Relaxed point defects in TePb5S4 (R-3m)

Each is one defect in a periodic cell, named by the atoms that it adds and removes. Nearby atoms may have rearranged, and its site needn't be the most stable one. Unless it was free, the lattice is the bulk crystal's, which may come from another functional.

One Pb vacancy (Pb34S28Te7), relaxed in r2SCAN+rVV10:
69
Lattice="8.56 7.4131 0 -10.7 3.7066 0 -21.3999 4.9421 17.4335" pbc="T T T"
Te -6.417 3.697 0.022
Te 2.064 3.668 -0.001
Te 0.008 7.425 0.026
Te 4.276 7.408 0.026
Pb -4.169 4.906 1.914
Pb -6.509 8.577 1.915
Pb -2.156 8.768 1.92
Pb -2.132 1.225 2.011
Pb -8.546 4.952 2.001
Pb -0.009 4.955 2.004
Pb 2.144 8.644 2.045
S -8.548 2.491 3.707
S -4.268 2.481 3.711
S -2.139 6.134 3.723
S -10.701 6.17 3.715
S -6.446 6.163 3.723
S -8.566 9.876 3.677
S -4.26 9.917 3.718
Pb -4.272 7.409 5.32
Pb -10.72 3.704 5.36
Pb -6.415 3.73 5.353
Pb -12.842 7.434 5.362
Pb -8.545 7.4 5.362
Pb -0.011 7.413 5.355
Pb -6.41 11.11 5.358
S -12.873 4.9 7.049
S -2.124 8.614 7.039
S -8.538 4.982 7.053
S -14.973 8.672 7.06
S -10.691 8.676 7.073
S -6.42 8.655 7.061
S -8.57 12.324 7.067
Pb -19.252 6.162 8.726
Pb -14.968 6.169 8.741
Pb -10.686 6.184 8.73
Pb -17.131 9.88 8.739
Pb -12.842 9.901 8.737
Pb -8.566 9.892 8.73
Pb -4.295 9.891 8.725
S -14.898 3.702 10.385
S -8.618 7.345 10.389
S -21.394 7.42 10.428
S -17.125 7.426 10.42
S -12.86 7.385 10.425
S -14.958 11.11 10.441
S -10.711 11.197 10.389
Pb -17.162 4.951 12.097
Pb -23.51 8.621 12.135
Pb -19.305 8.637 12.137
Pb -10.688 8.603 12.096
Pb -14.979 8.653 12.089
Pb -17.089 12.385 12.097
Pb -12.836 12.393 12.133
S -19.168 6.117 13.722
S -21.386 9.989 13.726
S -15.072 13.534 13.723
S -14.971 6.175 13.793
S -17.116 9.889 13.784
S -12.843 9.883 13.782
S -19.266 13.585 13.793
Pb -25.622 7.404 15.409
Pb -17.187 7.404 15.413
Pb -23.504 11.053 15.42
Pb -19.294 11.079 15.412
Pb -14.952 11.174 15.41
Pb -21.425 14.88 15.404
Te -21.402 5.023 17.431
Te -23.47 8.599 17.424
Te -25.673 12.357 17.429
